Relaxed structures: I4/mmm TiGa3(101) on Fm-3m Au(111)

2 cells of TiGa3(101) on 5 of Au(111), with [11-1] along [1-21]; the film is strained by +4.6% and −1.6% in the plane and −0.8% along its normal. The learned potential PET-MAD placed the film on the substrate, for up to three pairs of terminations. DFT then relaxed up to 6 Å on each side of the interface, with the rest of the substrate held and the rest of the film rigid, and the same atoms of each slab alone.

The interface (25 Au, 24 Ga and 8 Ti atoms), relaxed in r2SCAN+rVV10:
57
Lattice="0 5.0357 0 -7.2684 -2.5178 0 0 0 38.4" pbc="T T F"
Au -7.267 -0.842 7.236
Au -4.36 -0.842 7.236
Au -5.813 1.676 7.236
Au -2.906 1.676 7.236
Au -1.452 4.194 7.236
Au -5.814 -0.004 9.663
Au -2.907 -0.004 9.663
Au -4.361 2.514 9.663
Au -1.454 2.514 9.663
Au 0 5.032 9.663
Au -5.815 -1.679 12.034
Au -4.361 0.839 12.034
Au -1.454 0.839 12.034
Au -2.907 3.357 12.034
Au 0 3.357 12.034
Au -2.911 1.717 14.341
Au -7.244 -0.867 14.383
Au -4.35 -0.869 14.386
Au -1.403 4.194 14.356
Au -5.769 1.652 14.487
Au -2.849 0.099 16.63
Au -1.611 2.566 16.734
Au -5.77 -0.197 16.77
Au -0.051 5.017 16.855
Au -4.509 2.305 17.171
Ga -0.087 3.046 18.692
Ga -3.753 -0.827 18.751
Ti -2.67 1.699 19.294
Ti -6.246 -2.024 19.353
Ga -5.282 0.524 20.277
Ga -1.655 4.291 20.276
Ga -0.599 1.751 21.058
Ga -4.215 2.965 21.125
Ga -3.144 0.543 21.987
Ga -6.796 1.813 21.987
Ti -5.775 -0.685 22.8
Ti -2.121 3.091 22.812
Ga -1.092 0.625 23.675
Ga -4.73 1.876 23.68
Ga -3.67 -0.605 24.524
Ga -0.035 3.172 24.524
Ga -6.24 -1.839 25.376
Ga -2.606 1.938 25.376
Ti -5.202 0.713 26.234
Ti -1.568 4.49 26.234
Ga -0.538 1.996 27.08
Ga -4.172 3.255 27.08
Ga -3.106 0.795 27.946
Ga -6.74 2.054 27.946
Ga -5.675 -0.426 28.693
Ga -2.041 3.351 28.693
Ti -1.014 0.848 29.679
Ti -4.648 2.107 29.679
Ga -3.571 -0.208 30.576
Ga -7.205 1.051 30.576
Ga -5.948 -1.065 31.181
Ga -2.314 2.712 31.181

The strained slab of I4/mmm TiGa3(101) alone (24 Ga and 8 Ti atoms), relaxed in r2SCAN+rVV10:
32
Lattice="0 5.0357 0 -7.2684 -2.5178 0 0 0 25.6" pbc="T T F"
Ga -3.787 -1.018 6.485
Ga -0.151 2.76 6.486
Ti -6.245 -2.004 7.312
Ti -2.61 1.773 7.312
Ga -5.215 0.594 7.864
Ga -1.581 4.371 7.864
Ga -0.53 1.846 8.987
Ga -4.165 3.105 8.987
Ga -3.106 0.571 9.788
Ga -6.74 1.83 9.788
Ti -5.721 -0.637 10.676
Ti -2.087 3.139 10.676
Ga -1.076 0.624 11.511
Ga -4.71 1.883 11.51
Ga -3.645 -0.597 12.386
Ga -0.01 3.18 12.386
Ga -6.215 -1.832 13.238
Ga -2.581 1.945 13.238
Ti -5.177 0.721 14.096
Ti -1.543 4.498 14.096
Ga -0.513 2.003 14.941
Ga -4.147 3.262 14.941
Ga -3.081 0.802 15.807
Ga -6.715 2.061 15.807
Ga -5.65 -0.419 16.555
Ga -2.015 3.358 16.555
Ti -0.989 0.856 17.541
Ti -4.623 2.114 17.541
Ga -3.546 -0.2 18.438
Ga -7.18 1.059 18.438
Ga -5.923 -1.058 19.043
Ga -2.288 2.719 19.043

The interface (25 Au, 24 Ga and 8 Ti atoms), relaxed in r2SCAN+rVV10:
57
Lattice="0 5.0357 0 -7.2684 -2.5178 0 0 0 38.4" pbc="T T F"
Au -7.267 -0.842 7.248
Au -4.36 -0.842 7.248
Au -5.813 1.676 7.248
Au -2.906 1.676 7.248
Au -1.452 4.194 7.248
Au -5.814 -0.004 9.676
Au -2.907 -0.004 9.676
Au -4.361 2.514 9.676
Au -1.454 2.514 9.676
Au 0 5.032 9.676
Au -5.815 -1.679 12.047
Au -4.361 0.839 12.047
Au -1.454 0.839 12.047
Au -2.907 3.357 12.047
Au 0 3.357 12.047
Au -1.381 4.179 14.341
Au -4.423 -0.854 14.36
Au -2.957 1.735 14.35
Au -0.004 1.661 14.432
Au -5.789 1.693 14.63
Au -2.909 -0.011 16.519
Au -1.665 2.509 16.733
Au -5.758 -0.262 16.811
Au -0.168 0.05 16.93
Au -4.54 2.157 17.389
Ga -0.107 3.136 18.626
Ga -3.804 -0.774 18.71
Ga -6.28 -1.735 19.31
Ga -2.582 2.02 19.314
Ti -1.563 -0.321 20.21
Ti -5.191 0.94 20.193
Ga -0.543 2.194 21.059
Ga -4.194 3.444 21.12
Ga -3.146 0.927 21.931
Ga -6.77 2.18 21.932
Ga -5.702 -0.256 22.758
Ga -2.057 3.513 22.753
Ti -1.035 1.035 23.597
Ti -4.671 2.295 23.615
Ga -3.64 -0.188 24.479
Ga -0.006 3.589 24.479
Ga -6.213 -1.419 25.33
Ga -2.579 2.358 25.33
Ga -1.515 -0.135 26.182
Ga -5.149 1.123 26.182
Ti -4.128 -1.371 27.015
Ti -0.494 2.406 27.015
Ga -3.104 1.197 27.91
Ga -6.738 2.456 27.91
Ga -5.669 -0.04 28.681
Ga -2.035 3.737 28.681
Ga -1.036 1.154 29.697
Ga -4.67 2.413 29.697
Ti -3.611 -0.02 30.368
Ti -7.246 1.239 30.368
Ga -6.151 -1.118 31.156
Ga -2.516 2.659 31.156

The strained slab of I4/mmm TiGa3(101) alone (24 Ga and 8 Ti atoms), relaxed in r2SCAN+rVV10:
32
Lattice="0 5.0357 0 -7.2684 -2.5178 0 0 0 25.6" pbc="T T F"
Ga -3.971 -1.036 6.511
Ga -0.337 2.74 6.511
Ga -6.333 -1.85 7.128
Ga -2.699 1.927 7.128
Ti -1.59 -0.358 8.036
Ti -5.224 0.901 8.036
Ga -0.565 2.19 9.016
Ga -4.199 3.449 9.016
Ga -3.144 0.951 9.774
Ga -6.778 2.209 9.774
Ga -5.707 -0.248 10.636
Ga -2.073 3.529 10.636
Ti -1.046 1.041 11.501
Ti -4.68 2.3 11.501
Ga -3.643 -0.165 12.362
Ga -0.009 3.612 12.362
Ga -6.216 -1.396 13.213
Ga -2.582 2.381 13.213
Ga -1.518 -0.113 14.064
Ga -5.152 1.146 14.064
Ti -4.131 -1.348 14.898
Ti -0.497 2.429 14.898
Ga -3.107 1.219 15.793
Ga -6.742 2.478 15.793
Ga -5.672 -0.017 16.564
Ga -2.038 3.76 16.564
Ga -1.039 1.177 17.58
Ga -4.673 2.436 17.58
Ti -3.614 0.003 18.25
Ti -7.249 1.261 18.25
Ga -6.154 -1.095 19.038
Ga -2.519 2.682 19.038
